Relaxed structures: bilayer BaSnF4

The layers stand free in vacuum.

One layer alone (2 Ba, 8 F and 2 Sn atoms), relaxed in r2SCAN+rVV10:
12
Lattice="4.3045 0 0 0 4.3045 0 0 0 34.56" pbc="T T F"
Sn 0 2.152 18.578
F 0 0 19.247
F 2.152 2.152 19.247
F 0 2.152 20.655
Ba 2.152 0 21.226
F 0 0 22.708
F 2.152 2.152 22.708
Ba 0 2.152 24.19
F 2.152 0 24.761
F 0 0 26.171
F 2.152 2.152 26.171
Sn 2.152 0 26.838
